Relaxed surfaces of Pd5Cu2Ga (Pbam)

Miller indices refer to the conventional cell with roughly a = 5.3 Å, b = 10.3 Å, c = 4.1 Å. A slab's termination, or an adsorbate's site, needn't be the most stable one. Unless it was free, the lattice is the bulk crystal's, which may come from another functional.

A (201) slab (16 Cu, 8 Ga and 40 Pd atoms), relaxed in RPBE:
64
Lattice="9.9193 0 0 0 10.5355 0 0 0 21.9761" pbc="T T F"
Pd 6.15 7.742 7.18
Pd 1.191 8.061 7.18
Cu 3.733 6.725 7.319
Cu 8.693 9.079 7.319
Pd 8.747 6.402 7.364
Pd 3.787 9.401 7.364
Ga 1.547 0.025 7.656
Ga 6.507 5.243 7.656
Pd 1.51 5.317 7.687
Pd 6.47 10.486 7.687
Pd 9.127 1.126 7.86
Pd 1.712 2.539 7.901
Pd 6.672 2.729 7.901
Pd 4.167 4.142 7.86
Cu 4.187 1.446 7.964
Cu 9.147 3.822 7.964
Cu 0.259 6.716 9.544
Pd 2.687 7.79 9.455
Pd 7.646 8.014 9.455
Cu 5.219 9.087 9.544
Pd 5.244 6.428 9.574
Pd 0.284 9.375 9.574
Ga 7.916 0 9.831
Ga 2.956 5.268 9.831
Pd 7.94 5.284 9.915
Pd 2.981 10.519 9.915
Cu 0.721 1.444 10.136
Cu 5.68 3.824 10.136
Pd 5.637 1.167 10.171
Pd 8.187 2.514 10.218
Pd 3.227 2.753 10.218
Pd 0.677 4.101 10.171
Pd 1.764 6.435 11.805
Cu 6.68 6.712 11.84
Pd 9.133 7.782 11.758
Pd 4.173 8.021 11.758
Cu 1.72 9.091 11.84
Pd 6.724 9.369 11.805
Ga 4.445 0 12.145
Pd 9.38 0.016 12.061
Pd 4.42 5.251 12.061
Ga 9.404 5.268 12.145
Pd 2.157 1.161 12.402
Cu 7.141 1.448 12.432
Cu 2.182 3.819 12.432
Pd 7.117 4.107 12.402
Pd 4.714 2.522 12.521
Pd 9.674 2.746 12.521
Cu 3.214 6.714 14.012
Cu 8.173 9.09 14.012
Pd 8.193 6.394 14.116
Pd 5.689 7.807 14.075
Pd 0.729 7.997 14.075
Pd 3.234 9.409 14.116
Pd 5.891 0.049 14.289
Pd 0.931 5.219 14.289
Ga 5.854 5.293 14.32
Ga 0.894 10.51 14.32
Pd 8.573 1.134 14.612
Pd 3.613 4.133 14.612
Cu 3.668 1.457 14.657
Cu 8.627 3.811 14.657
Pd 1.25 2.474 14.796
Pd 6.21 2.793 14.796

A (201) slab with H added as an adsorbate (16 Cu, 8 Ga, 1 H and 40 Pd atoms), relaxed in RPBE with the first 32 atoms held:
65
Lattice="9.9193 0 0 0 10.5355 0 0 0 21.9761" pbc="T T F"
Pd 6.15 7.742 5.93
Pd 1.191 8.061 5.93
Pd 8.747 6.402 6.114
Cu 3.733 6.725 6.069
Cu 8.693 9.079 6.069
Pd 3.787 9.401 6.114
Ga 1.547 0.025 6.406
Ga 6.507 5.243 6.406
Pd 1.51 5.317 6.437
Pd 6.47 10.486 6.437
Pd 9.127 1.126 6.61
Pd 4.167 4.142 6.61
Cu 4.187 1.446 6.714
Pd 1.712 2.539 6.651
Pd 6.672 2.729 6.651
Cu 9.147 3.822 6.714
Pd 2.687 7.79 8.205
Pd 7.646 8.014 8.205
Pd 5.244 6.428 8.324
Cu 0.259 6.716 8.294
Cu 5.219 9.087 8.294
Pd 0.284 9.375 8.324
Ga 7.916 0 8.581
Ga 2.956 5.268 8.581
Pd 7.94 5.284 8.665
Pd 2.981 10.519 8.665
Pd 5.637 1.167 8.921
Cu 0.721 1.444 8.886
Cu 5.68 3.824 8.886
Pd 0.677 4.101 8.921
Pd 8.187 2.514 8.968
Pd 3.227 2.753 8.968
Pd 9.129 7.784 10.504
Pd 4.177 8.026 10.507
Pd 1.762 6.443 10.55
Cu 6.676 6.71 10.588
Cu 1.718 9.098 10.585
Pd 6.719 9.371 10.556
Pd 9.374 0.018 10.804
Pd 4.417 5.254 10.808
Ga 4.433 0.012 10.88
Ga 9.404 5.267 10.889
Pd 7.111 4.105 11.147
Pd 2.145 1.162 11.155
Cu 7.133 1.449 11.177
Cu 2.177 3.825 11.18
Pd 4.707 2.526 11.273
Pd 9.667 2.745 11.269
Cu 3.209 6.702 12.756
Pd 0.731 8.007 12.812
Cu 8.178 9.103 12.759
Pd 8.183 6.4 12.851
Pd 5.699 7.804 12.854
Pd 3.232 9.398 12.877
Pd 0.925 5.226 13.036
Pd 5.878 0.068 13.06
Ga 5.845 5.281 13.066
Ga 0.869 10.522 13.07
Pd 8.553 1.15 13.357
Cu 3.645 1.462 13.409
Cu 8.624 3.824 13.403
Pd 3.603 4.131 13.366
Pd 6.205 2.798 13.548
Pd 1.232 2.486 13.551
H 4.861 9.231 13.701

A (201) slab with H added as an adsorbate (16 Cu, 8 Ga, 1 H and 40 Pd atoms), relaxed in RPBE with the first 32 atoms held:
65
Lattice="9.9193 0 0 0 10.5355 0 0 0 21.9761" pbc="T T F"
Pd 6.15 7.742 5.93
Pd 1.191 8.061 5.93
Pd 8.747 6.402 6.114
Cu 3.733 6.725 6.069
Cu 8.693 9.079 6.069
Pd 3.787 9.401 6.114
Ga 1.547 0.025 6.406
Ga 6.507 5.243 6.406
Pd 1.51 5.317 6.437
Pd 6.47 10.486 6.437
Pd 9.127 1.126 6.61
Pd 4.167 4.142 6.61
Cu 4.187 1.446 6.714
Pd 1.712 2.539 6.651
Pd 6.672 2.729 6.651
Cu 9.147 3.822 6.714
Pd 2.687 7.79 8.205
Pd 7.646 8.014 8.205
Pd 5.244 6.428 8.324
Cu 0.259 6.716 8.294
Cu 5.219 9.087 8.294
Pd 0.284 9.375 8.324
Ga 7.916 0 8.581
Ga 2.956 5.268 8.581
Pd 7.94 5.284 8.665
Pd 2.981 10.519 8.665
Pd 5.637 1.167 8.921
Cu 0.721 1.444 8.886
Cu 5.68 3.824 8.886
Pd 0.677 4.101 8.921
Pd 8.187 2.514 8.968
Pd 3.227 2.753 8.968
Pd 1.763 6.444 10.547
Pd 9.133 7.786 10.505
Pd 4.171 8.032 10.51
Cu 6.68 6.714 10.586
Cu 1.723 9.102 10.59
Pd 6.719 9.375 10.558
Pd 9.375 0.018 10.804
Pd 4.417 5.258 10.809
Ga 4.443 0.004 10.894
Ga 9.404 5.267 10.892
Pd 2.155 1.173 11.149
Pd 7.112 4.105 11.147
Cu 7.131 1.442 11.181
Cu 2.176 3.83 11.18
Pd 4.706 2.528 11.27
Pd 9.666 2.743 11.267
Cu 3.213 6.717 12.752
Pd 5.7 7.797 12.821
Pd 0.74 8.006 12.816
Cu 8.176 9.101 12.754
Pd 8.199 6.406 12.86
Pd 3.23 9.408 12.912
Pd 0.933 5.231 13.041
Pd 5.885 0.051 13.093
Ga 5.853 5.296 13.064
Ga 0.874 10.524 13.057
Pd 8.558 1.142 13.361
Cu 3.657 1.464 13.437
Cu 8.633 3.826 13.4
Pd 3.606 4.133 13.36
Pd 1.233 2.492 13.544
Pd 6.219 2.809 13.537
H 4.329 10.41 13.97

A (201) slab with H added as an adsorbate (16 Cu, 8 Ga, 1 H and 40 Pd atoms), relaxed in RPBE with the first 32 atoms held:
65
Lattice="9.9193 0 0 0 10.5355 0 0 0 21.9761" pbc="T T F"
Pd 6.15 7.742 5.93
Pd 1.191 8.061 5.93
Pd 8.747 6.402 6.114
Cu 3.733 6.725 6.069
Cu 8.693 9.079 6.069
Pd 3.787 9.401 6.114
Ga 1.547 0.025 6.406
Ga 6.507 5.243 6.406
Pd 1.51 5.317 6.437
Pd 6.47 10.486 6.437
Pd 9.127 1.126 6.61
Pd 4.167 4.142 6.61
Cu 4.187 1.446 6.714
Pd 1.712 2.539 6.651
Pd 6.672 2.729 6.651
Cu 9.147 3.822 6.714
Pd 2.687 7.79 8.205
Pd 7.646 8.014 8.205
Pd 5.244 6.428 8.324
Cu 0.259 6.716 8.294
Cu 5.219 9.087 8.294
Pd 0.284 9.375 8.324
Ga 7.916 0 8.581
Ga 2.956 5.268 8.581
Pd 7.94 5.284 8.665
Pd 2.981 10.519 8.665
Pd 5.637 1.167 8.921
Cu 0.721 1.444 8.886
Cu 5.68 3.824 8.886
Pd 0.677 4.101 8.921
Pd 8.187 2.514 8.968
Pd 3.227 2.753 8.968
Pd 1.76 6.442 10.548
Pd 9.128 7.792 10.505
Pd 4.168 8.032 10.497
Cu 6.678 6.716 10.578
Cu 1.715 9.098 10.582
Pd 6.715 9.373 10.553
Pd 9.378 0.024 10.813
Pd 4.42 5.263 10.81
Ga 4.446 0.016 10.896
Ga 9.397 5.275 10.887
Pd 2.149 1.17 11.144
Cu 7.128 1.444 11.185
Cu 2.179 3.83 11.177
Pd 7.108 4.112 11.157
Pd 4.701 2.539 11.274
Pd 9.666 2.752 11.268
Cu 3.208 6.718 12.757
Pd 5.681 7.816 12.801
Pd 0.732 8.003 12.817
Cu 8.18 9.097 12.76
Pd 3.237 9.408 12.847
Pd 8.185 6.408 12.856
Pd 0.921 5.226 13.031
Pd 5.892 0.032 13.096
Ga 5.846 5.31 13.069
Ga 0.893 10.516 13.056
Pd 8.557 1.166 13.396
Cu 3.648 1.453 13.399
Cu 8.614 3.835 13.407
Pd 3.603 4.141 13.363
Pd 1.233 2.483 13.533
Pd 6.168 2.799 13.586
H 6.881 1.179 14.119

A (201) slab with S added as an adsorbate (16 Cu, 8 Ga, 40 Pd and 1 S atoms), relaxed in RPBE with the first 32 atoms held:
65
Lattice="9.9193 0 0 0 10.5355 0 0 0 21.9761" pbc="T T F"
Pd 6.15 7.742 5.93
Pd 1.191 8.061 5.93
Pd 8.747 6.402 6.114
Cu 3.733 6.725 6.069
Cu 8.693 9.079 6.069
Pd 3.787 9.401 6.114
Ga 1.547 0.025 6.406
Ga 6.507 5.243 6.406
Pd 1.51 5.317 6.437
Pd 6.47 10.486 6.437
Pd 9.127 1.126 6.61
Pd 4.167 4.142 6.61
Cu 4.187 1.446 6.714
Pd 1.712 2.539 6.651
Pd 6.672 2.729 6.651
Cu 9.147 3.822 6.714
Pd 2.687 7.79 8.205
Pd 7.646 8.014 8.205
Pd 5.244 6.428 8.324
Cu 0.259 6.716 8.294
Cu 5.219 9.087 8.294
Pd 0.284 9.375 8.324
Ga 7.916 0 8.581
Ga 2.956 5.268 8.581
Pd 7.94 5.284 8.665
Pd 2.981 10.519 8.665
Pd 5.637 1.167 8.921
Cu 0.721 1.444 8.886
Cu 5.68 3.824 8.886
Pd 0.677 4.101 8.921
Pd 8.187 2.514 8.968
Pd 3.227 2.753 8.968
Pd 1.763 6.442 10.545
Pd 9.129 7.781 10.501
Pd 4.173 8.028 10.493
Cu 6.679 6.706 10.581
Cu 1.714 9.1 10.579
Pd 6.71 9.369 10.563
Pd 9.371 0.013 10.805
Pd 4.42 5.26 10.803
Ga 4.455 0.015 10.909
Ga 9.405 5.264 10.886
Pd 2.158 1.175 11.16
Cu 7.123 1.435 11.186
Cu 2.178 3.829 11.178
Pd 7.114 4.106 11.165
Pd 4.703 2.537 11.282
Pd 9.666 2.734 11.257
Cu 3.208 6.7 12.753
Pd 5.681 7.784 12.802
Pd 0.723 7.994 12.816
Cu 8.185 9.064 12.752
Pd 3.211 9.38 12.828
Pd 8.191 6.38 12.852
Pd 0.929 5.229 13.03
Ga 5.83 5.298 13.062
Ga 0.887 10.511 13.058
Pd 5.934 10.518 13.104
Pd 8.581 1.119 13.363
Cu 8.646 3.816 13.401
Pd 3.585 4.147 13.369
Cu 3.578 1.428 13.468
Pd 1.203 2.495 13.526
Pd 6.241 2.829 13.588
S 5.211 1.244 14.933

A (201) slab with S added as an adsorbate (16 Cu, 8 Ga, 40 Pd and 1 S atoms), relaxed in RPBE with the first 32 atoms held:
65
Lattice="9.9193 0 0 0 10.5355 0 0 0 21.9761" pbc="T T F"
Pd 6.15 7.742 5.93
Pd 1.191 8.061 5.93
Pd 8.747 6.402 6.114
Cu 3.733 6.725 6.069
Cu 8.693 9.079 6.069
Pd 3.787 9.401 6.114
Ga 1.547 0.025 6.406
Ga 6.507 5.243 6.406
Pd 1.51 5.317 6.437
Pd 6.47 10.486 6.437
Pd 9.127 1.126 6.61
Pd 4.167 4.142 6.61
Cu 4.187 1.446 6.714
Pd 1.712 2.539 6.651
Pd 6.672 2.729 6.651
Cu 9.147 3.822 6.714
Pd 2.687 7.79 8.205
Pd 7.646 8.014 8.205
Pd 5.244 6.428 8.324
Cu 0.259 6.716 8.294
Cu 5.219 9.087 8.294
Pd 0.284 9.375 8.324
Ga 7.916 0 8.581
Ga 2.956 5.268 8.581
Pd 7.94 5.284 8.665
Pd 2.981 10.519 8.665
Pd 5.637 1.167 8.921
Cu 0.721 1.444 8.886
Cu 5.68 3.824 8.886
Pd 0.677 4.101 8.921
Pd 8.187 2.514 8.968
Pd 3.227 2.753 8.968
Pd 9.128 7.784 10.499
Pd 4.186 8.043 10.523
Pd 1.771 6.446 10.553
Cu 6.677 6.716 10.585
Cu 1.72 9.102 10.58
Pd 6.713 9.384 10.57
Pd 9.37 0.02 10.796
Pd 4.426 5.266 10.816
Ga 4.435 0.029 10.879
Ga 9.417 5.266 10.886
Pd 7.119 4.109 11.143
Pd 2.146 1.156 11.156
Cu 7.124 1.451 11.173
Cu 2.182 3.822 11.174
Pd 4.715 2.538 11.271
Pd 9.671 2.745 11.263
Pd 8.205 6.393 12.836
Cu 3.207 6.707 12.763
Pd 0.723 8.004 12.801
Cu 8.205 9.107 12.758
Pd 5.726 7.767 12.897
Pd 3.19 9.409 12.9
Pd 0.942 5.228 13.034
Pd 5.914 0.08 13.105
Ga 5.864 5.262 13.081
Ga 0.844 10.523 13.07
Pd 8.559 1.174 13.349
Cu 3.652 1.476 13.407
Cu 8.642 3.832 13.407
Pd 3.602 4.132 13.355
Pd 1.231 2.491 13.541
Pd 6.224 2.812 13.546
S 4.827 9.149 14.528

A (201) slab with S added as an adsorbate (16 Cu, 8 Ga, 40 Pd and 1 S atoms), relaxed in RPBE with the first 32 atoms held:
65
Lattice="9.9193 0 0 0 10.5355 0 0 0 21.9761" pbc="T T F"
Pd 6.15 7.742 5.93
Pd 1.191 8.061 5.93
Pd 8.747 6.402 6.114
Cu 3.733 6.725 6.069
Cu 8.693 9.079 6.069
Pd 3.787 9.401 6.114
Ga 1.547 0.025 6.406
Ga 6.507 5.243 6.406
Pd 1.51 5.317 6.437
Pd 6.47 10.486 6.437
Pd 9.127 1.126 6.61
Pd 4.167 4.142 6.61
Cu 4.187 1.446 6.714
Pd 1.712 2.539 6.651
Pd 6.672 2.729 6.651
Cu 9.147 3.822 6.714
Pd 2.687 7.79 8.205
Pd 7.646 8.014 8.205
Pd 5.244 6.428 8.324
Cu 0.259 6.716 8.294
Cu 5.219 9.087 8.294
Pd 0.284 9.375 8.324
Ga 7.916 0 8.581
Ga 2.956 5.268 8.581
Pd 7.94 5.284 8.665
Pd 2.981 10.519 8.665
Pd 5.637 1.167 8.921
Cu 0.721 1.444 8.886
Cu 5.68 3.824 8.886
Pd 0.677 4.101 8.921
Pd 8.187 2.514 8.968
Pd 3.227 2.753 8.968
Pd 1.76 6.428 10.543
Pd 9.128 7.773 10.501
Pd 4.19 7.986 10.523
Cu 6.666 6.712 10.588
Cu 1.727 9.088 10.567
Pd 6.725 9.378 10.558
Pd 9.383 0.002 10.805
Pd 4.417 5.219 10.811
Ga 4.417 10.512 10.85
Ga 9.395 5.258 10.897
Pd 2.138 1.163 11.147
Cu 7.151 1.458 11.175
Cu 2.169 3.81 11.179
Pd 7.107 4.102 11.153
Pd 4.72 2.477 11.304
Pd 9.657 2.729 11.267
Cu 3.202 6.686 12.749
Pd 0.777 7.98 12.785
Cu 8.281 9.057 12.784
Pd 3.212 9.412 12.838
Pd 8.173 6.369 12.862
Pd 5.633 7.802 12.917
Pd 0.926 5.215 13.035
Pd 5.824 0.161 13.072
Ga 5.821 5.291 13.057
Ga 0.887 10.515 13.065
Pd 8.563 1.141 13.385
Cu 3.586 1.464 13.421
Cu 8.633 3.808 13.406
Pd 3.575 4.122 13.363
Pd 1.201 2.483 13.555
Pd 6.202 2.857 13.581
S 6.827 9.118 14.432
